Relaxed surfaces of Sc2AlSi2 (P4/mbm)

Miller indices refer to the conventional cell with roughly a = 6.6 Å, c = 4.0 Å. A slab's termination, or an adsorbate's site, needn't be the most stable one. Unless it was free, the lattice is the bulk crystal's, which may come from another functional.

A (310) slab (8 Al, 16 Sc and 16 Si atoms), relaxed in RPBE:
40
Lattice="4.0394 0 0 0 21.0291 0 0 0 22.2503" pbc="T T F"
Si 2.02 18.8 7.453
Sc 0 12.495 7.724
Si 2.02 1.642 7.842
Si 2.02 6.891 7.828
Sc 0 8.729 7.776
Al 2.02 4.255 8.133
Al 2.02 14.651 8.053
Sc 0 20.622 8.102
Si 2.02 10.581 8.305
Sc 0 17.161 8.321
Sc 0 6.027 9.596
Si 2.02 12.592 9.625
Sc 0 2.55 9.689
Si 2.02 0.61 10.019
Si 2.02 16.293 10.042
Al 2.02 18.984 9.964
Al 2.02 8.391 10.053
Sc 0 10.77 10.521
Sc 0 14.266 10.487
Si 2.02 4.204 10.631
Si 2.02 6.311 11.619
Sc 0 20.773 11.73
Sc 0 17.278 11.763
Al 2.02 2.124 12.197
Si 2.02 9.904 12.231
Si 2.02 15.251 12.209
Al 2.02 12.56 12.287
Sc 0 7.965 12.561
Si 2.02 18.951 12.625
Sc 0 4.487 12.655
Sc 0 14.382 13.929
Si 2.02 20.962 13.945
Al 2.02 6.259 14.117
Sc 0 10.922 14.148
Al 2.02 16.893 14.197
Si 2.02 3.624 14.422
Si 2.02 8.873 14.409
Sc 0 1.786 14.474
Sc 0 19.049 14.526
Si 2.02 12.743 14.797

A (310) slab with H added as an adsorbate (16 Al, 1 H, 32 Sc and 32 Si atoms), relaxed in RPBE with the first 40 atoms held:
81
Lattice="8.0787 0 0 0 21.0291 0 0 0 22.2503" pbc="T T F"
Si 2.02 18.8 6.203
Si 6.059 18.8 6.203
Sc 0 8.729 6.526
Sc 4.039 8.729 6.526
Sc 0 12.495 6.474
Sc 4.039 12.495 6.474
Si 2.02 1.642 6.592
Si 6.059 1.642 6.592
Si 2.02 6.891 6.578
Si 6.059 6.891 6.578
Al 2.02 14.651 6.803
Al 6.059 14.651 6.803
Al 2.02 4.255 6.883
Al 6.059 4.255 6.883
Sc 0 20.622 6.852
Sc 4.039 20.622 6.852
Si 2.02 10.581 7.055
Si 6.059 10.581 7.055
Sc 0 17.161 7.071
Sc 4.039 17.161 7.071
Sc 0 6.027 8.346
Sc 4.039 6.027 8.346
Sc 0 2.55 8.439
Sc 4.039 2.55 8.439
Si 2.02 12.592 8.375
Si 6.059 12.592 8.375
Al 2.02 18.984 8.714
Al 6.059 18.984 8.714
Si 2.02 0.61 8.769
Si 6.059 0.61 8.769
Al 2.02 8.391 8.803
Al 6.059 8.391 8.803
Si 2.02 16.293 8.792
Si 6.059 16.293 8.792
Sc 0 14.266 9.237
Sc 4.039 14.266 9.237
Sc 0 10.77 9.271
Sc 4.039 10.77 9.271
Si 2.02 4.204 9.381
Si 6.059 4.204 9.381
Si 2.04 6.315 10.334
Si 6.055 6.313 10.362
Sc 0 17.281 10.515
Sc 4.04 17.282 10.515
Sc 4.041 20.778 10.48
Sc 8.078 20.777 10.481
Al 2.01 2.124 10.95
Al 6.068 2.132 10.948
Si 2.008 9.904 10.991
Si 6.068 9.888 10.995
Al 2.017 12.56 11.04
Al 6.064 12.557 11.042
Si 2.021 15.254 10.959
Si 6.059 15.253 10.959
Sc 4.022 7.976 11.274
Sc 0.008 4.535 11.433
Sc 4.024 4.465 11.381
Sc 0.013 7.92 11.36
Si 2.02 18.958 11.376
Si 6.06 18.958 11.375
H 0.205 6.26 12.692
Sc 0.002 14.375 12.677
Sc 4.039 14.372 12.676
Si 2.015 20.973 12.695
Si 6.065 20.968 12.7
Al 2.131 6.263 12.853
Al 5.87 6.263 12.866
Sc 4.047 10.921 12.894
Sc 8.076 10.916 12.9
Al 2.022 16.899 12.948
Al 6.058 16.899 12.947
Sc 4.046 1.789 13.217
Sc 8.075 1.806 13.223
Si 2.035 3.621 13.182
Si 6.049 3.648 13.19
Si 2.043 8.892 13.177
Si 6.044 8.859 13.181
Sc 0.001 19.052 13.279
Sc 4.039 19.059 13.277
Si 2.018 12.738 13.548
Si 6.062 12.742 13.55

A (310) slab with H added as an adsorbate (16 Al, 1 H, 32 Sc and 32 Si atoms), relaxed in RPBE with the first 40 atoms held:
81
Lattice="8.0787 0 0 0 21.0291 0 0 0 22.2503" pbc="T T F"
Si 2.02 18.8 6.203
Si 6.059 18.8 6.203
Sc 0 8.729 6.526
Sc 4.039 8.729 6.526
Sc 0 12.495 6.474
Sc 4.039 12.495 6.474
Si 2.02 1.642 6.592
Si 6.059 1.642 6.592
Si 2.02 6.891 6.578
Si 6.059 6.891 6.578
Al 2.02 14.651 6.803
Al 6.059 14.651 6.803
Al 2.02 4.255 6.883
Al 6.059 4.255 6.883
Sc 0 20.622 6.852
Sc 4.039 20.622 6.852
Si 2.02 10.581 7.055
Si 6.059 10.581 7.055
Sc 0 17.161 7.071
Sc 4.039 17.161 7.071
Sc 0 6.027 8.346
Sc 4.039 6.027 8.346
Sc 0 2.55 8.439
Sc 4.039 2.55 8.439
Si 2.02 12.592 8.375
Si 6.059 12.592 8.375
Al 2.02 18.984 8.714
Al 6.059 18.984 8.714
Si 2.02 0.61 8.769
Si 6.059 0.61 8.769
Al 2.02 8.391 8.803
Al 6.059 8.391 8.803
Si 2.02 16.293 8.792
Si 6.059 16.293 8.792
Sc 0 14.266 9.237
Sc 4.039 14.266 9.237
Sc 0 10.77 9.271
Sc 4.039 10.77 9.271
Si 2.02 4.204 9.381
Si 6.059 4.204 9.381
Si 2.016 6.304 10.375
Si 6.062 6.304 10.375
Sc 4.039 20.772 10.44
Sc 0 17.292 10.518
Sc 4.039 17.275 10.519
Sc 0 20.783 10.486
Al 2.023 2.126 10.946
Al 6.056 2.126 10.946
Si 2.021 9.902 10.982
Si 6.058 9.902 10.982
Al 2.021 12.562 11.038
Al 6.058 12.562 11.038
Si 2.014 15.268 10.972
Si 6.065 15.268 10.972
Sc 0 7.958 11.311
Sc 4.039 7.95 11.324
Sc 0 4.448 11.426
Sc 4.039 4.476 11.42
Si 2.013 18.949 11.368
Si 6.066 18.949 11.368
Si 2.087 20.998 12.571
Si 5.992 20.998 12.571
Sc 0 14.367 12.679
Sc 4.039 14.394 12.691
Al 2.003 6.237 12.876
Al 6.076 6.237 12.876
Sc 0 10.916 12.898
Sc 4.039 10.914 12.902
Al 1.981 16.924 12.969
Al 6.098 16.924 12.969
Sc 4.039 1.78 13.23
Si 2.009 3.591 13.179
Si 6.07 3.591 13.179
Si 2.017 8.86 13.158
Si 6.062 8.86 13.158
Sc 4.039 19.06 13.264
Sc 0 1.62 13.378
Sc 0 19.305 13.391
Si 2.023 12.738 13.548
Si 6.055 12.738 13.548
H 0 20.955 14.561

A (310) slab with H added as an adsorbate (16 Al, 1 H, 32 Sc and 32 Si atoms), relaxed in RPBE with the first 40 atoms held:
81
Lattice="8.0787 0 0 0 21.0291 0 0 0 22.2503" pbc="T T F"
Si 2.02 18.8 6.203
Si 6.059 18.8 6.203
Sc 0 8.729 6.526
Sc 4.039 8.729 6.526
Sc 0 12.495 6.474
Sc 4.039 12.495 6.474
Si 2.02 1.642 6.592
Si 6.059 1.642 6.592
Si 2.02 6.891 6.578
Si 6.059 6.891 6.578
Al 2.02 14.651 6.803
Al 6.059 14.651 6.803
Al 2.02 4.255 6.883
Al 6.059 4.255 6.883
Sc 0 20.622 6.852
Sc 4.039 20.622 6.852
Si 2.02 10.581 7.055
Si 6.059 10.581 7.055
Sc 0 17.161 7.071
Sc 4.039 17.161 7.071
Sc 0 6.027 8.346
Sc 4.039 6.027 8.346
Sc 0 2.55 8.439
Sc 4.039 2.55 8.439
Si 2.02 12.592 8.375
Si 6.059 12.592 8.375
Al 2.02 18.984 8.714
Al 6.059 18.984 8.714
Si 2.02 0.61 8.769
Si 6.059 0.61 8.769
Al 2.02 8.391 8.803
Al 6.059 8.391 8.803
Si 2.02 16.293 8.792
Si 6.059 16.293 8.792
Sc 0 14.266 9.237
Sc 4.039 14.266 9.237
Sc 0 10.77 9.271
Sc 4.039 10.77 9.271
Si 2.02 4.204 9.381
Si 6.059 4.204 9.381
Si 2.02 6.311 10.369
Si 6.059 6.31 10.367
Sc 0.017 17.272 10.541
Sc 4.023 17.272 10.541
Sc 4.063 20.782 10.481
Sc 8.055 20.782 10.481
Al 2.02 2.129 10.942
Si 2.02 15.2 10.915
Al 6.059 2.129 10.95
Si 2.02 9.901 10.987
Si 6.059 9.903 10.985
Al 2.02 12.539 11.037
Al 6.059 12.555 11.04
Si 6.059 15.265 10.971
Sc 4.041 7.962 11.309
Sc 8.077 7.962 11.309
Si 2.02 18.995 11.317
Sc 0.001 4.489 11.403
Sc 4.038 4.489 11.403
Si 6.059 18.942 11.428
Si 2.02 21.008 12.647
Sc 0.001 14.347 12.658
Sc 4.039 14.347 12.658
Si 6.059 20.955 12.741
Al 2.02 16.887 12.811
Al 2.02 6.258 12.867
Al 6.059 6.259 12.865
Sc 4.042 10.905 12.914
Sc 8.076 10.905 12.914
Al 6.059 16.887 13.001
Sc 4.044 1.794 13.226
Sc 8.074 1.794 13.226
Si 2.02 3.626 13.173
Si 6.059 3.634 13.172
Si 2.02 8.865 13.164
Si 6.059 8.864 13.163
Sc 0.094 19.063 13.301
Sc 3.945 19.063 13.301
Si 6.059 12.72 13.548
Si 2.02 12.741 13.554
H 2.02 18.178 14.123

A (310) slab with H added as an adsorbate (16 Al, 1 H, 32 Sc and 32 Si atoms), relaxed in RPBE with the first 40 atoms held:
81
Lattice="8.0787 0 0 0 21.0291 0 0 0 22.2503" pbc="T T F"
Si 2.02 18.8 6.203
Si 6.059 18.8 6.203
Sc 0 8.729 6.526
Sc 4.039 8.729 6.526
Sc 0 12.495 6.474
Sc 4.039 12.495 6.474
Si 2.02 1.642 6.592
Si 6.059 1.642 6.592
Si 2.02 6.891 6.578
Si 6.059 6.891 6.578
Al 2.02 14.651 6.803
Al 6.059 14.651 6.803
Al 2.02 4.255 6.883
Al 6.059 4.255 6.883
Sc 0 20.622 6.852
Sc 4.039 20.622 6.852
Si 2.02 10.581 7.055
Si 6.059 10.581 7.055
Sc 0 17.161 7.071
Sc 4.039 17.161 7.071
Sc 0 6.027 8.346
Sc 4.039 6.027 8.346
Sc 0 2.55 8.439
Sc 4.039 2.55 8.439
Si 2.02 12.592 8.375
Si 6.059 12.592 8.375
Al 2.02 18.984 8.714
Al 6.059 18.984 8.714
Si 2.02 0.61 8.769
Si 6.059 0.61 8.769
Al 2.02 8.391 8.803
Al 6.059 8.391 8.803
Si 2.02 16.293 8.792
Si 6.059 16.293 8.792
Sc 0 14.266 9.237
Sc 4.039 14.266 9.237
Sc 0 10.77 9.271
Sc 4.039 10.77 9.271
Si 2.02 4.204 9.381
Si 6.059 4.204 9.381
Si 2.02 6.303 10.367
Si 6.059 6.322 10.375
Sc 0.001 17.279 10.511
Sc 4.038 17.279 10.511
Sc 0 20.773 10.479
Sc 4.039 20.773 10.479
Al 2.02 2.12 10.944
Al 6.059 2.117 10.944
Si 2.02 9.912 10.978
Si 6.059 9.939 11.003
Al 2.02 12.572 11.032
Al 6.059 12.584 11.037
Si 2.02 15.255 10.958
Si 6.059 15.261 10.955
Sc 0.025 7.959 11.284
Sc 4.014 7.959 11.284
Sc 0.007 4.473 11.396
Sc 4.032 4.473 11.396
Si 2.02 18.949 11.373
Si 6.059 18.951 11.374
Sc 0.001 14.389 12.679
Sc 4.039 14.389 12.679
Si 2.02 20.956 12.693
Si 6.059 20.961 12.694
Sc 0.018 10.955 12.846
Sc 4.021 10.955 12.846
Al 6.059 6.174 12.87
Al 2.02 6.258 12.862
Al 2.02 16.894 12.948
Al 6.059 16.895 12.948
Si 6.059 8.686 13.046
Sc 0.009 1.776 13.221
Sc 4.031 1.776 13.221
Si 2.02 3.625 13.173
Si 6.059 3.591 13.174
Si 2.02 8.883 13.163
Sc -0.001 19.048 13.274
Sc 4.04 19.048 13.274
Si 2.02 12.751 13.543
Si 6.059 12.75 13.541
H 6.059 9.724 14.189

A (310) slab with OH added as an adsorbate (16 Al, 1 H, 1 O, 32 Sc and 32 Si atoms), relaxed in RPBE with the first 40 atoms held:
82
Lattice="8.0787 0 0 0 21.0291 0 0 0 22.2503" pbc="T T F"
Si 2.02 18.8 6.203
Si 6.059 18.8 6.203
Sc 0 8.729 6.526
Sc 4.039 8.729 6.526
Sc 0 12.495 6.474
Sc 4.039 12.495 6.474
Si 2.02 1.642 6.592
Si 6.059 1.642 6.592
Si 2.02 6.891 6.578
Si 6.059 6.891 6.578
Al 2.02 14.651 6.803
Al 6.059 14.651 6.803
Al 2.02 4.255 6.883
Al 6.059 4.255 6.883
Sc 0 20.622 6.852
Sc 4.039 20.622 6.852
Si 2.02 10.581 7.055
Si 6.059 10.581 7.055
Sc 0 17.161 7.071
Sc 4.039 17.161 7.071
Sc 0 6.027 8.346
Sc 4.039 6.027 8.346
Sc 0 2.55 8.439
Sc 4.039 2.55 8.439
Si 2.02 12.592 8.375
Si 6.059 12.592 8.375
Al 2.02 18.984 8.714
Al 6.059 18.984 8.714
Si 2.02 0.61 8.769
Si 6.059 0.61 8.769
Al 2.02 8.391 8.803
Al 6.059 8.391 8.803
Si 2.02 16.293 8.792
Si 6.059 16.293 8.792
Sc 0 14.266 9.237
Sc 4.039 14.266 9.237
Sc 0 10.77 9.271
Sc 4.039 10.77 9.271
Si 2.02 4.204 9.381
Si 6.059 4.204 9.381
Si 2.017 6.303 10.377
Si 6.063 6.302 10.378
Sc 4.04 20.77 10.434
Sc 4.04 17.273 10.523
Sc 8.078 17.291 10.512
Sc 8.076 20.777 10.483
Al 2.018 2.13 10.942
Al 6.061 2.13 10.944
Si 2.022 9.901 10.982
Si 6.058 9.901 10.982
Al 2.022 12.562 11.039
Al 6.058 12.562 11.039
Si 2.012 15.27 10.974
Si 6.067 15.271 10.977
Sc 4.04 7.949 11.327
Sc 0.001 7.958 11.311
Sc 0.001 4.448 11.428
Sc 4.041 4.476 11.426
Si 2.008 18.943 11.367
Si 6.071 18.946 11.368
Si 2.096 21.009 12.531
Si 5.978 21.009 12.536
Sc 0.001 14.361 12.676
Sc 4.04 14.397 12.694
Al 1.999 6.236 12.879
Al 6.082 6.234 12.879
Sc 0 10.914 12.899
Sc 4.04 10.913 12.903
Al 1.968 16.928 12.971
Al 6.118 16.936 12.977
Sc 4.038 1.781 13.224
Si 2.005 3.587 13.177
Si 6.082 3.581 13.185
Si 2.017 8.86 13.158
Si 6.063 8.86 13.158
Sc 4.036 19.064 13.258
Sc 0.011 1.593 13.453
Si 2.025 12.737 13.548
Si 6.055 12.738 13.548
Sc 0.014 19.36 13.46
O 0.002 20.961 14.904
H 7.297 20.969 15.481

A (310) slab with OH added as an adsorbate (16 Al, 1 H, 1 O, 32 Sc and 32 Si atoms), relaxed in RPBE with the first 40 atoms held:
82
Lattice="8.0787 0 0 0 21.0291 0 0 0 22.2503" pbc="T T F"
Si 2.02 18.8 6.203
Si 6.059 18.8 6.203
Sc 0 8.729 6.526
Sc 4.039 8.729 6.526
Sc 0 12.495 6.474
Sc 4.039 12.495 6.474
Si 2.02 1.642 6.592
Si 6.059 1.642 6.592
Si 2.02 6.891 6.578
Si 6.059 6.891 6.578
Al 2.02 14.651 6.803
Al 6.059 14.651 6.803
Al 2.02 4.255 6.883
Al 6.059 4.255 6.883
Sc 0 20.622 6.852
Sc 4.039 20.622 6.852
Si 2.02 10.581 7.055
Si 6.059 10.581 7.055
Sc 0 17.161 7.071
Sc 4.039 17.161 7.071
Sc 0 6.027 8.346
Sc 4.039 6.027 8.346
Sc 0 2.55 8.439
Sc 4.039 2.55 8.439
Si 2.02 12.592 8.375
Si 6.059 12.592 8.375
Al 2.02 18.984 8.714
Al 6.059 18.984 8.714
Si 2.02 0.61 8.769
Si 6.059 0.61 8.769
Al 2.02 8.391 8.803
Al 6.059 8.391 8.803
Si 2.02 16.293 8.792
Si 6.059 16.293 8.792
Sc 0 14.266 9.237
Sc 4.039 14.266 9.237
Sc 0 10.77 9.271
Sc 4.039 10.77 9.271
Si 2.02 4.204 9.381
Si 6.059 4.204 9.381
Si 2.019 6.31 10.368
Si 6.059 6.31 10.368
Sc 0 17.276 10.522
Sc 4.039 17.285 10.517
Sc 0 20.764 10.5
Sc 4.039 20.77 10.475
Al 2.019 2.124 10.948
Al 6.06 2.124 10.948
Si 2.02 9.906 10.981
Si 6.059 9.906 10.981
Al 2.021 12.563 11.036
Al 6.058 12.563 11.036
Si 2.021 15.256 10.959
Si 6.058 15.256 10.959
Sc 0 7.964 11.31
Sc 4.039 7.963 11.311
Sc 0 4.487 11.406
Sc 4.039 4.49 11.406
Si 2.005 18.947 11.405
Si 6.074 18.947 11.405
Si 2.035 20.998 12.644
Si 6.043 20.998 12.644
Sc 0 14.389 12.691
Sc 4.039 14.395 12.695
Al 2.018 6.26 12.867
Al 6.061 6.26 12.867
Sc 0 10.922 12.895
Sc 4.039 10.92 12.9
Al 2.027 16.873 12.944
Al 6.052 16.872 12.944
Sc 4.04 1.787 13.229
Si 2.019 3.629 13.174
Si 6.06 3.629 13.174
Si 2.019 8.871 13.157
Si 6.06 8.871 13.157
Sc 0 1.784 13.257
Sc 4.039 19.065 13.283
Si 2.021 12.742 13.545
Si 6.058 12.742 13.545
Sc 0 19.112 13.575
O 8.075 19.335 15.451
H 8.073 19.166 16.399

A (310) slab (16 Al, 32 Sc and 32 Si atoms), relaxed in RPBE with the first 40 atoms held:
80
Lattice="8.0787 0 0 0 21.0291 0 0 0 22.2503" pbc="T T F"
Si 2.02 18.8 6.203
Si 6.059 18.8 6.203
Sc 0 8.729 6.526
Sc 4.039 8.729 6.526
Sc 0 12.495 6.474
Sc 4.039 12.495 6.474
Si 2.02 1.642 6.592
Si 6.059 1.642 6.592
Si 2.02 6.891 6.578
Si 6.059 6.891 6.578
Al 2.02 14.651 6.803
Al 6.059 14.651 6.803
Al 2.02 4.255 6.883
Al 6.059 4.255 6.883
Sc 0 20.622 6.852
Sc 4.039 20.622 6.852
Si 2.02 10.581 7.055
Si 6.059 10.581 7.055
Sc 0 17.161 7.071
Sc 4.039 17.161 7.071
Sc 0 6.027 8.346
Sc 4.039 6.027 8.346
Sc 0 2.55 8.439
Sc 4.039 2.55 8.439
Si 2.02 12.592 8.375
Si 6.059 12.592 8.375
Al 2.02 18.984 8.714
Al 6.059 18.984 8.714
Si 2.02 0.61 8.769
Si 6.059 0.61 8.769
Al 2.02 8.391 8.803
Al 6.059 8.391 8.803
Si 2.02 16.293 8.792
Si 6.059 16.293 8.792
Sc 0 14.266 9.237
Sc 4.039 14.266 9.237
Sc 0 10.77 9.271
Sc 4.039 10.77 9.271
Si 2.02 4.204 9.381
Si 6.059 4.204 9.381
Si 2.02 6.311 10.369
Si 6.059 6.311 10.369
Sc 0 17.28 10.513
Sc 4.04 17.278 10.515
Sc 0 20.775 10.48
Sc 4.04 20.774 10.48
Al 2.021 2.126 10.945
Al 6.059 2.126 10.946
Si 2.02 9.905 10.982
Si 6.059 9.905 10.982
Al 2.02 12.559 11.038
Al 6.058 12.56 11.038
Si 2.019 15.252 10.958
Si 6.06 15.252 10.959
Sc 0 7.964 11.309
Sc 4.039 7.963 11.311
Sc 0 4.487 11.402
Sc 4.04 4.489 11.403
Si 2.02 18.952 11.375
Si 6.059 18.952 11.377
Sc 0 14.376 12.675
Sc 4.039 14.381 12.678
Si 2.024 20.963 12.697
Si 6.059 20.962 12.697
Al 2.017 6.258 12.866
Al 6.062 6.258 12.866
Sc 0 10.92 12.898
Sc 4.039 10.919 12.899
Al 2.015 16.893 12.948
Al 6.066 16.893 12.949
Sc 0.001 1.786 13.219
Sc 4.041 1.789 13.222
Si 2.019 3.626 13.171
Si 6.061 3.627 13.171
Si 2.019 8.87 13.159
Si 6.06 8.87 13.159
Sc 4.039 19.047 13.278
Sc 0.002 19.055 13.277
Si 2.02 12.742 13.548
Si 6.059 12.743 13.548
